Relaxed structures: P-3m1 Nd2O2Se(0001) on P4/nmm LaOF(101)

2 cells of Nd2O2Se(0001) on 1 of LaOF(101), with [11-20] along [010]; the film is strained by +2.4% and +1.7% in the plane and −1.8% along its normal. The learned potential PET-MAD placed the film on the substrate, for up to three pairs of terminations. DFT then relaxed up to 6 Å on each side of the interface, with the rest of the substrate held and the rest of the film rigid, and the same atoms of each slab alone.

The interface (12 F, 12 La, 12 Nd, 24 O and 6 Se atoms), relaxed in r2SCAN+rVV10:
66
Lattice="4.0587 0 0 0 7.0767 0 0 0 53.76" pbc="T T F"
O 2.03 1.323 7.233
F 0.004 4.91 7.249
La 0.003 0.354 7.915
La 2.028 3.521 8.122
O 0.001 2.499 8.873
F 2.031 6.055 8.905
F 0.003 0.146 10.476
O 2.029 3.666 10.491
La 0 2.652 11.226
La 2.026 5.861 11.445
F 2.029 1.304 12.173
O 0 4.842 12.173
F 0 2.468 13.835
O 2.029 6.006 13.835
La 0 4.979 14.555
La 2.029 1.121 14.778
O 0 0.093 15.498
F 2.029 3.632 15.498
O 2.029 1.257 17.16
F 0 4.796 17.16
La 0 0.23 17.88
La 2.029 3.449 18.103
O 0 2.421 18.823
F 2.029 5.96 18.823
F 0 0.047 20.485
O 2.029 3.585 20.485
La 0 2.562 21.205
La 2.029 5.771 21.44
F 2.029 1.21 22.165
O 4.058 4.75 22.157
F 4.057 2.375 23.817
O 2.028 5.924 23.846
La 4.057 4.891 24.58
La 2.028 1.037 24.742
F 2.028 3.504 25.418
O 4.057 0.044 25.482
O 2.027 1.231 27.196
O 4.057 4.678 27.155
Nd 4.056 0.01 27.77
Nd 2.027 3.552 27.813
Se 4.056 2.369 29.797
Se 2.027 5.902 29.783
Nd 2.026 1.186 31.783
Nd 4.056 4.724 31.781
O 4.057 0.003 32.371
O 2.027 3.541 32.371
O 2.023 1.191 34.12
O 4.053 4.729 34.12
Nd 4.054 0.008 34.704
Nd 2.025 3.546 34.704
Se 4.055 2.365 36.694
Se 2.025 5.903 36.694
Nd 2.027 1.184 38.685
Nd 4.056 4.723 38.685
O 4.057 0.003 39.269
O 2.027 3.541 39.269
O 2.023 1.191 41.019
O 4.053 4.729 41.019
Nd 4.054 0.008 41.602
Nd 2.025 3.546 41.602
Se 4.056 2.367 43.681
Se 2.026 5.905 43.681
Nd 2.026 1.184 45.76
Nd 4.056 4.722 45.76
O 4.058 0.005 46.306
O 2.029 3.543 46.306

The strained slab of P-3m1 Nd2O2Se(0001) alone (12 Nd, 12 O and 6 Se atoms), relaxed in r2SCAN+rVV10:
30
Lattice="4.0587 0 0 0 7.0767 0 0 0 33.6" pbc="T T F"
O 2.027 1.194 7.364
O 4.056 4.732 7.364
Nd 4.056 0.016 7.911
Nd 2.027 3.554 7.911
Se 4.056 2.372 9.916
Se 2.027 5.91 9.916
Nd 2.027 1.19 11.911
Nd 4.056 4.729 11.911
O 4.057 0.007 12.499
O 2.028 3.546 12.499
O 2.024 1.195 14.249
O 4.053 4.734 14.249
Nd 4.055 0.013 14.833
Nd 2.026 3.551 14.833
Se 4.055 2.369 16.823
Se 2.026 5.908 16.823
Nd 2.027 1.189 18.814
Nd 4.057 4.727 18.814
O 4.057 0.007 19.398
O 2.028 3.546 19.398
O 2.024 1.195 21.147
O 4.053 4.734 21.147
Nd 4.055 0.013 21.731
Nd 2.026 3.551 21.731
Se 4.056 2.372 23.809
Se 2.027 5.91 23.809
Nd 2.027 1.189 25.889
Nd 4.056 4.727 25.889
O 0 0.01 26.434
O 2.029 3.548 26.434
